Relaxed structures from a DFT study of MoO2Cl2 adsorbed on Mo(110) precovered with 23.2 B per nm²

They can include metastable forms and reference structures, such as a clean host or a free molecule. Learned potentials proposed many of the starting structures, and made any amorphous part.

A slab (B26Cl2Mo65O2), relaxed in rev-vdW-DF2 with the first 32 atoms held:
95
Lattice="10.9074 0 0 -3.6358 10.2836 0 0 0 27.5" pbc="T T F"
Mo 0 0 6
Mo 2.727 0 6
Mo 5.454 0 6
Mo 8.181 0 6
Mo -0.909 2.571 6
Mo 1.818 2.571 6
Mo 4.545 2.571 6
Mo 7.272 2.571 6
Mo -1.818 5.142 6
Mo 0.909 5.142 6
Mo 3.636 5.142 6
Mo 6.363 5.142 6
Mo -2.727 7.713 6
Mo 0 7.713 6
Mo 2.727 7.713 6
Mo 5.454 7.713 6
Mo 0.909 1.285 8.226
Mo 3.636 1.285 8.226
Mo 6.363 1.285 8.226
Mo 9.089 1.285 8.226
Mo 0 3.856 8.226
Mo 2.727 3.856 8.226
Mo 5.454 3.856 8.226
Mo 8.181 3.856 8.226
Mo -0.909 6.427 8.226
Mo 1.818 6.427 8.226
Mo 4.545 6.427 8.226
Mo 7.272 6.427 8.226
Mo -1.818 8.998 8.226
Mo 0.909 8.998 8.226
Mo 3.636 8.998 8.226
Mo 6.363 8.998 8.226
Mo 4.555 2.593 10.32
Mo 6.345 5.125 10.32
Mo -2.71 7.729 10.319
Mo -0.918 10.263 10.319
Mo 10.89 0.012 10.525
Mo 1.753 2.601 10.473
Mo 7.288 2.559 10.526
Mo -1.768 5.091 10.472
Mo 0.89 5.116 10.532
Mo 3.586 5.177 10.477
Mo 0.051 7.677 10.477
Mo 2.745 7.739 10.532
Mo 5.404 7.764 10.473
Mo 1.882 10.253 10.473
Mo 8.19 0.014 10.601
Mo 9.988 2.557 10.601
Mo 3.638 1.286 12.281
Mo 7.271 6.424 12.28
Mo 5.316 3.954 12.508
Mo -1.683 8.903 12.501
Mo 1.82 6.426 12.681
Mo 1.01 1.187 12.816
Mo 6.262 1.385 12.813
Mo 2.778 3.719 12.819
Mo 8.054 3.918 12.813
Mo -1.053 6.434 12.826
Mo 4.692 6.425 12.819
Mo 6.489 8.935 12.816
Mo 0.855 9.132 12.826
Mo -0.012 3.843 12.909
Mo 3.645 9.014 12.909
Mo 9.088 1.287 12.957
B 2.708 0.113 14.062
B 4.566 2.454 14.07
B 6.48 5.161 14.07
B 8.067 7.693 14.062
B 6.303 3.256 14.337
B 3.126 5.502 14.269
B 0.511 7.351 14.27
B -2.668 9.599 14.328
B 4.379 0.706 14.401
B 2.891 1.859 14.396
B 8.065 5.919 14.401
B 6.482 6.938 14.396
B 10.511 0.281 14.536
B 7.667 2.291 14.539
B 1.417 2.831 14.508
B 1.624 4.683 14.529
B -1.438 4.852 14.512
B 0.246 5.659 14.523
B 3.398 7.191 14.529
B 5.075 8.004 14.508
B 2.018 8.165 14.524
B 2.218 10.022 14.512
B 7.47 0.475 14.576
B -0.201 2.096 14.574
B 9.314 3.083 14.576
B 5.229 9.774 14.574
O -0.943 8.372 16.726
Cl 1.769 1.044 17.703
Cl 6.869 8.252 17.7
Mo -1.95 9.082 17.89
O -1.335 8.646 19.399

A slab (B26Cl2Mo65O2), relaxed in rev-vdW-DF2 with the first 32 atoms held:
95
Lattice="10.9074 0 0 -3.6358 10.2836 0 0 0 27.5" pbc="T T F"
Mo 0 0 6
Mo 2.727 0 6
Mo 5.454 0 6
Mo 8.181 0 6
Mo -0.909 2.571 6
Mo 1.818 2.571 6
Mo 4.545 2.571 6
Mo 7.272 2.571 6
Mo -1.818 5.142 6
Mo 0.909 5.142 6
Mo 3.636 5.142 6
Mo 6.363 5.142 6
Mo -2.727 7.713 6
Mo 0 7.713 6
Mo 2.727 7.713 6
Mo 5.454 7.713 6
Mo 0.909 1.285 8.226
Mo 3.636 1.285 8.226
Mo 6.363 1.285 8.226
Mo 9.089 1.285 8.226
Mo 0 3.856 8.226
Mo 2.727 3.856 8.226
Mo 5.454 3.856 8.226
Mo 8.181 3.856 8.226
Mo -0.909 6.427 8.226
Mo 1.818 6.427 8.226
Mo 4.545 6.427 8.226
Mo 7.272 6.427 8.226
Mo -1.818 8.998 8.226
Mo 0.909 8.998 8.226
Mo 3.636 8.998 8.226
Mo 6.363 8.998 8.226
Mo 4.554 2.592 10.32
Mo 6.346 5.126 10.32
Mo -2.71 7.729 10.321
Mo -0.919 10.262 10.32
Mo 10.891 0.011 10.526
Mo 1.754 2.601 10.472
Mo 7.289 2.559 10.525
Mo -1.768 5.091 10.473
Mo 0.891 5.116 10.531
Mo 3.585 5.178 10.476
Mo 0.05 7.678 10.477
Mo 2.745 7.739 10.532
Mo 5.404 7.763 10.473
Mo 1.882 10.254 10.474
Mo 8.191 0.014 10.602
Mo 9.989 2.556 10.601
Mo 3.634 1.284 12.282
Mo 7.271 6.428 12.284
Mo 5.318 3.953 12.501
Mo -1.68 8.901 12.509
Mo 1.816 6.428 12.682
Mo 1.01 1.186 12.813
Mo 6.261 1.386 12.818
Mo 2.78 3.72 12.822
Mo 8.055 3.92 12.814
Mo -1.055 6.43 12.818
Mo 4.69 6.423 12.822
Mo 6.491 8.936 12.814
Mo 0.858 9.137 12.821
Mo -0.009 3.841 12.906
Mo 3.648 9.012 12.909
Mo 9.093 1.283 12.956
B 2.706 0.118 14.071
B 4.564 2.458 14.065
B 6.478 5.158 14.07
B 8.064 7.693 14.071
B 6.305 3.26 14.33
B 3.125 5.503 14.263
B 0.51 7.351 14.268
B -2.667 9.599 14.338
B 4.381 0.712 14.4
B 2.893 1.865 14.403
B 8.063 5.917 14.4
B 6.479 6.934 14.404
B 10.512 0.28 14.538
B 7.669 2.291 14.527
B 1.419 2.833 14.511
B 1.618 4.688 14.52
B -1.437 4.852 14.507
B 0.239 5.663 14.527
B 3.391 7.194 14.523
B 5.075 8.002 14.513
B 2.013 8.169 14.526
B 2.219 10.024 14.507
B 7.473 0.474 14.57
B -0.197 2.096 14.575
B 9.317 3.08 14.566
B 5.23 9.772 14.576
Cl 4.273 4.507 17.151
O 5.801 1.648 17.368
Cl 7.955 4.065 17.754
Mo 5.892 3.198 18.04
O 5.6 3.028 19.693

A slab (B26Cl2Mo65O2), relaxed in rev-vdW-DF2 with the first 32 atoms held:
95
Lattice="10.9074 0 0 -3.6358 10.2836 0 0 0 27.5" pbc="T T F"
Mo 0 0 6
Mo 2.727 0 6
Mo 5.454 0 6
Mo 8.181 0 6
Mo -0.909 2.571 6
Mo 1.818 2.571 6
Mo 4.545 2.571 6
Mo 7.272 2.571 6
Mo -1.818 5.142 6
Mo 0.909 5.142 6
Mo 3.636 5.142 6
Mo 6.363 5.142 6
Mo -2.727 7.713 6
Mo 0 7.713 6
Mo 2.727 7.713 6
Mo 5.454 7.713 6
Mo 0.909 1.285 8.226
Mo 3.636 1.285 8.226
Mo 6.363 1.285 8.226
Mo 9.089 1.285 8.226
Mo 0 3.856 8.226
Mo 2.727 3.856 8.226
Mo 5.454 3.856 8.226
Mo 8.181 3.856 8.226
Mo -0.909 6.427 8.226
Mo 1.818 6.427 8.226
Mo 4.545 6.427 8.226
Mo 7.272 6.427 8.226
Mo -1.818 8.998 8.226
Mo 0.909 8.998 8.226
Mo 3.636 8.998 8.226
Mo 6.363 8.998 8.226
Mo 4.554 2.591 10.32
Mo 6.346 5.126 10.32
Mo -2.709 7.729 10.32
Mo -0.919 10.262 10.321
Mo 10.892 0.011 10.526
Mo 1.754 2.601 10.473
Mo 7.289 2.559 10.526
Mo -1.769 5.091 10.474
Mo 0.89 5.115 10.532
Mo 3.585 5.178 10.476
Mo 0.05 7.677 10.477
Mo 2.745 7.739 10.531
Mo 5.404 7.763 10.472
Mo 1.882 10.254 10.473
Mo 8.191 0.014 10.6
Mo 9.989 2.556 10.602
Mo 3.635 1.286 12.284
Mo 7.272 6.43 12.282
Mo 5.318 3.952 12.501
Mo -1.68 8.9 12.509
Mo 1.816 6.429 12.682
Mo 1.01 1.185 12.814
Mo 6.261 1.383 12.814
Mo 2.78 3.721 12.822
Mo 8.052 3.919 12.818
Mo -1.057 6.429 12.821
Mo 4.691 6.422 12.822
Mo 6.49 8.936 12.813
Mo 0.857 9.136 12.818
Mo -0.009 3.84 12.909
Mo 3.648 9.012 12.906
Mo 9.093 1.284 12.956
B 2.706 0.117 14.071
B 4.568 2.457 14.07
B 6.476 5.161 14.065
B 8.063 7.694 14.071
B 6.3 3.253 14.33
B 3.124 5.504 14.262
B 0.511 7.352 14.268
B -2.668 9.598 14.338
B 4.381 0.71 14.4
B 2.893 1.864 14.405
B 8.061 5.916 14.4
B 6.478 6.934 14.403
B 10.512 0.28 14.538
B 7.668 2.289 14.527
B 1.419 2.831 14.513
B 1.62 4.689 14.523
B -1.439 4.851 14.507
B 0.241 5.663 14.526
B 3.391 7.196 14.52
B 5.074 8.002 14.511
B 2.012 8.171 14.527
B 2.218 10.022 14.507
B 7.473 0.473 14.566
B -0.198 2.095 14.576
B 9.315 3.08 14.57
B 5.23 9.771 14.575
Cl 4.451 4.778 17.151
O 7.651 4.27 17.369
Cl 6.072 1.441 17.746
Mo 6.217 3.675 18.039
O 6.28 4.002 19.693

A slab (B26Cl2Mo65O2), relaxed in rev-vdW-DF2 with the first 32 atoms held:
95
Lattice="10.9074 0 0 -3.6358 10.2836 0 0 0 27.5" pbc="T T F"
Mo 0 0 6
Mo 2.727 0 6
Mo 5.454 0 6
Mo 8.181 0 6
Mo -0.909 2.571 6
Mo 1.818 2.571 6
Mo 4.545 2.571 6
Mo 7.272 2.571 6
Mo -1.818 5.142 6
Mo 0.909 5.142 6
Mo 3.636 5.142 6
Mo 6.363 5.142 6
Mo -2.727 7.713 6
Mo 0 7.713 6
Mo 2.727 7.713 6
Mo 5.454 7.713 6
Mo 0.909 1.285 8.226
Mo 3.636 1.285 8.226
Mo 6.363 1.285 8.226
Mo 9.089 1.285 8.226
Mo 0 3.856 8.226
Mo 2.727 3.856 8.226
Mo 5.454 3.856 8.226
Mo 8.181 3.856 8.226
Mo -0.909 6.427 8.226
Mo 1.818 6.427 8.226
Mo 4.545 6.427 8.226
Mo 7.272 6.427 8.226
Mo -1.818 8.998 8.226
Mo 0.909 8.998 8.226
Mo 3.636 8.998 8.226
Mo 6.363 8.998 8.226
Mo 4.554 2.592 10.321
Mo 6.345 5.125 10.32
Mo -2.71 7.729 10.32
Mo -0.918 10.263 10.32
Mo 10.89 0.012 10.525
Mo 1.754 2.601 10.473
Mo 7.288 2.559 10.526
Mo -1.768 5.091 10.472
Mo 0.89 5.116 10.531
Mo 3.586 5.177 10.477
Mo 0.051 7.677 10.476
Mo 2.746 7.739 10.532
Mo 5.404 7.764 10.474
Mo 1.882 10.254 10.473
Mo 8.19 0.015 10.602
Mo 9.988 2.557 10.601
Mo 3.637 1.285 12.284
Mo 7.271 6.425 12.282
Mo 5.316 3.954 12.509
Mo -1.682 8.902 12.501
Mo 1.819 6.426 12.681
Mo 1.011 1.187 12.815
Mo 6.261 1.385 12.814
Mo 2.778 3.719 12.818
Mo 8.053 3.918 12.813
Mo -1.055 6.432 12.822
Mo 4.692 6.426 12.821
Mo 6.491 8.935 12.818
Mo 0.856 9.134 12.822
Mo -0.012 3.842 12.906
Mo 3.645 9.014 12.909
Mo 9.086 1.287 12.956
B 2.704 0.114 14.07
B 4.566 2.454 14.071
B 6.481 5.161 14.071
B 8.068 7.693 14.065
B 6.303 3.256 14.338
B 3.125 5.502 14.268
B 0.511 7.351 14.262
B -2.664 9.601 14.33
B 4.378 0.707 14.405
B 2.891 1.861 14.4
B 8.066 5.92 14.403
B 6.483 6.938 14.4
B 10.511 0.281 14.527
B 7.667 2.291 14.538
B 1.418 2.833 14.507
B 1.624 4.683 14.527
B -1.438 4.852 14.511
B 0.245 5.659 14.52
B 3.395 7.191 14.526
B 5.075 8.004 14.507
B 2.016 8.166 14.522
B 2.217 10.023 14.512
B 7.47 0.475 14.576
B -0.202 2.098 14.567
B 9.313 3.083 14.575
B 5.228 9.774 14.57
Cl -0.805 8.078 17.148
O 6.899 8.568 17.364
Cl 1.191 1.12 17.752
Mo -2.578 9.169 18.037
O -2.641 8.836 19.69

A slab (B26Cl2Mo65O2), relaxed in rev-vdW-DF2 with the first 32 atoms held:
95
Lattice="10.9074 0 0 -3.6358 10.2836 0 0 0 27.5" pbc="T T F"
Mo 0 0 6
Mo 2.727 0 6
Mo 5.454 0 6
Mo 8.181 0 6
Mo -0.909 2.571 6
Mo 1.818 2.571 6
Mo 4.545 2.571 6
Mo 7.272 2.571 6
Mo -1.818 5.142 6
Mo 0.909 5.142 6
Mo 3.636 5.142 6
Mo 6.363 5.142 6
Mo -2.727 7.713 6
Mo 0 7.713 6
Mo 2.727 7.713 6
Mo 5.454 7.713 6
Mo 0.909 1.285 8.226
Mo 3.636 1.285 8.226
Mo 6.363 1.285 8.226
Mo 9.089 1.285 8.226
Mo 0 3.856 8.226
Mo 2.727 3.856 8.226
Mo 5.454 3.856 8.226
Mo 8.181 3.856 8.226
Mo -0.909 6.427 8.226
Mo 1.818 6.427 8.226
Mo 4.545 6.427 8.226
Mo 7.272 6.427 8.226
Mo -1.818 8.998 8.226
Mo 0.909 8.998 8.226
Mo 3.636 8.998 8.226
Mo 6.363 8.998 8.226
Mo 4.557 2.589 10.323
Mo 6.344 5.127 10.316
Mo -2.712 7.728 10.316
Mo -0.925 10.272 10.31
Mo 10.888 0.007 10.535
Mo 1.751 2.602 10.481
Mo 7.288 2.554 10.525
Mo -1.768 5.095 10.458
Mo 0.891 5.113 10.545
Mo 3.59 5.18 10.473
Mo 0.057 7.676 10.468
Mo 2.745 7.738 10.528
Mo 5.403 7.773 10.488
Mo 1.882 10.258 10.479
Mo 8.192 0.015 10.612
Mo 9.993 2.556 10.597
Mo 3.621 1.275 12.279
Mo 7.274 6.425 12.281
Mo 5.324 3.945 12.498
Mo -1.701 8.926 12.466
Mo 1.841 6.448 12.676
Mo 2.789 3.734 12.816
Mo 8.086 3.911 12.764
Mo 4.706 6.416 12.827
Mo -1.031 6.451 12.812
Mo 0.85 9.126 12.825
Mo 0.981 1.21 12.867
Mo 6.26 1.391 12.863
Mo 0.009 3.867 12.911
Mo 6.51 8.937 12.88
Mo 3.637 8.999 12.896
Mo 9.101 1.276 12.954
B 2.698 0.103 14.076
B 4.552 2.455 14.056
B 6.504 5.137 14.074
B 8.096 7.681 14.059
B 6.333 3.29 14.337
B 3.136 5.488 14.272
B 0.52 7.354 14.26
B -2.602 9.565 14.311
B 4.381 0.705 14.391
B 2.908 1.851 14.403
B 8.081 5.931 14.408
B 6.496 6.92 14.391
B 7.689 2.313 14.525
B 9.284 3.119 14.508
B -1.439 4.871 14.494
B 0.265 5.67 14.506
B 3.396 7.179 14.526
B 5.06 7.967 14.511
B 2.023 8.169 14.532
B 2.216 10.008 14.518
B 7.476 0.447 14.573
B 1.458 2.876 14.57
B 1.637 4.682 14.557
B 5.185 9.728 14.555
B -0.214 2.153 14.745
B 10.567 0.196 14.761
O -0.276 1.155 15.855
Mo 1.262 2.379 16.741
Cl 3.251 3.358 17.283
O 0.159 3.41 17.455
Cl 1.756 0.426 17.838

A slab (B26Cl2Mo65O2), relaxed in rev-vdW-DF2 with the first 32 atoms held:
95
Lattice="10.9074 0 0 -3.6358 10.2836 0 0 0 27.5" pbc="T T F"
Mo 0 0 6
Mo 2.727 0 6
Mo 5.454 0 6
Mo 8.181 0 6
Mo -0.909 2.571 6
Mo 1.818 2.571 6
Mo 4.545 2.571 6
Mo 7.272 2.571 6
Mo -1.818 5.142 6
Mo 0.909 5.142 6
Mo 3.636 5.142 6
Mo 6.363 5.142 6
Mo -2.727 7.713 6
Mo 0 7.713 6
Mo 2.727 7.713 6
Mo 5.454 7.713 6
Mo 0.909 1.285 8.226
Mo 3.636 1.285 8.226
Mo 6.363 1.285 8.226
Mo 9.089 1.285 8.226
Mo 0 3.856 8.226
Mo 2.727 3.856 8.226
Mo 5.454 3.856 8.226
Mo 8.181 3.856 8.226
Mo -0.909 6.427 8.226
Mo 1.818 6.427 8.226
Mo 4.545 6.427 8.226
Mo 7.272 6.427 8.226
Mo -1.818 8.998 8.226
Mo 0.909 8.998 8.226
Mo 3.636 8.998 8.226
Mo 6.363 8.998 8.226
Mo 4.561 2.583 10.312
Mo 6.352 5.126 10.311
Mo -2.712 7.734 10.311
Mo -0.924 10.263 10.311
Mo 10.88 0.02 10.533
Mo 1.748 2.601 10.468
Mo 7.29 2.559 10.527
Mo -1.764 5.095 10.473
Mo 3.579 5.183 10.469
Mo 0.068 7.665 10.496
Mo 5.402 7.769 10.469
Mo 1.881 10.25 10.472
Mo 8.182 0.016 10.588
Mo 9.986 2.564 10.589
Mo 0.896 5.132 10.563
Mo 2.731 7.727 10.56
Mo 3.62 1.272 12.268
Mo 7.286 6.448 12.268
Mo 5.33 3.955 12.456
Mo -1.698 8.915 12.486
Mo 1.003 1.182 12.84
Mo 2.768 3.689 12.764
Mo 8.041 3.929 12.839
Mo -1.025 6.45 12.816
Mo 4.721 6.445 12.779
Mo 6.492 8.944 12.845
Mo 0.849 9.099 12.809
Mo 9.089 1.297 12.932
Mo 6.236 1.405 12.879
Mo -0.037 3.833 12.886
Mo 1.955 6.342 12.898
Mo 3.658 9.045 12.868
B 6.457 5.177 14.048
B 2.703 0.109 14.071
B 4.548 2.481 14.079
B 8.074 7.701 14.069
B 0.511 7.352 14.273
B -2.661 9.598 14.337
B 4.378 0.69 14.358
B 2.882 1.865 14.38
B 6.194 3.298 14.44
B 8.065 5.926 14.387
B 6.484 6.944 14.382
B 10.506 0.288 14.539
B 7.654 2.31 14.505
B 1.404 2.846 14.517
B 1.538 4.606 14.477
B -1.439 4.861 14.523
B 0.22 5.654 14.537
B 3.442 7.318 14.47
B 5.059 8.01 14.521
B 2.014 8.198 14.539
B 2.216 10.008 14.502
B 7.486 0.496 14.563
B -0.222 2.095 14.578
B 9.293 3.078 14.579
B 3.297 5.36 14.558
B 5.228 9.796 14.583
O 4.038 4.916 15.583
Mo 5.078 3.669 16.614
Cl 5.881 1.605 17.204
O 6.173 4.681 17.369
Cl 3.19 3.315 17.874

A slab (B26Mo64), relaxed in rev-vdW-DF2 with the first 32 atoms held:
90
Lattice="10.9074 0 0 -3.6358 10.2836 0 0 0 27.5" pbc="T T F"
Mo 0 0 6
Mo 2.727 0 6
Mo 5.454 0 6
Mo 8.181 0 6
Mo -0.909 2.571 6
Mo 1.818 2.571 6
Mo 4.545 2.571 6
Mo 7.272 2.571 6
Mo -1.818 5.142 6
Mo 0.909 5.142 6
Mo 3.636 5.142 6
Mo 6.363 5.142 6
Mo -2.727 7.713 6
Mo 0 7.713 6
Mo 2.727 7.713 6
Mo 5.454 7.713 6
Mo 0.909 1.285 8.226
Mo 3.636 1.285 8.226
Mo 6.363 1.285 8.226
Mo 9.089 1.285 8.226
Mo 0 3.856 8.226
Mo 2.727 3.856 8.226
Mo 5.454 3.856 8.226
Mo 8.181 3.856 8.226
Mo -0.909 6.427 8.226
Mo 1.818 6.427 8.226
Mo 4.545 6.427 8.226
Mo 7.272 6.427 8.226
Mo -1.818 8.998 8.226
Mo 0.909 8.998 8.226
Mo 3.636 8.998 8.226
Mo 6.363 8.998 8.226
Mo 4.554 2.592 10.321
Mo 6.345 5.126 10.321
Mo -2.71 7.729 10.321
Mo -0.918 10.262 10.321
Mo 10.891 0.012 10.524
Mo 1.754 2.601 10.473
Mo 7.288 2.559 10.525
Mo -1.768 5.091 10.472
Mo 0.89 5.115 10.531
Mo 3.586 5.177 10.477
Mo 0.05 7.677 10.476
Mo 2.746 7.739 10.531
Mo 5.404 7.763 10.472
Mo 1.882 10.254 10.472
Mo 8.191 0.015 10.601
Mo 9.988 2.556 10.602
Mo 3.636 1.284 12.285
Mo 7.273 6.427 12.285
Mo 5.315 3.954 12.509
Mo -1.68 8.901 12.507
Mo 1.819 6.427 12.681
Mo 1.01 1.185 12.811
Mo 6.263 1.386 12.811
Mo 2.777 3.717 12.819
Mo 8.053 3.917 12.811
Mo -1.054 6.429 12.82
Mo 4.693 6.426 12.82
Mo 6.491 8.937 12.811
Mo 0.859 9.134 12.82
Mo -0.01 3.841 12.911
Mo 3.647 9.013 12.911
Mo 9.09 1.285 12.962
B 2.705 0.115 14.07
B 4.567 2.454 14.07
B 6.48 5.16 14.07
B 8.065 7.695 14.07
B 6.304 3.255 14.337
B 3.125 5.503 14.265
B 0.513 7.35 14.266
B -2.667 9.598 14.336
B 4.38 0.708 14.403
B 2.892 1.861 14.403
B 8.065 5.918 14.403
B 6.481 6.937 14.403
B 10.512 0.279 14.536
B 7.667 2.291 14.536
B 1.419 2.829 14.51
B 1.623 4.687 14.523
B -1.44 4.851 14.511
B 0.244 5.662 14.524
B 3.394 7.191 14.523
B 5.077 8.003 14.51
B 2.015 8.166 14.524
B 2.218 10.024 14.51
B 7.47 0.474 14.573
B -0.198 2.096 14.573
B 9.314 3.082 14.573
B 5.23 9.771 14.572
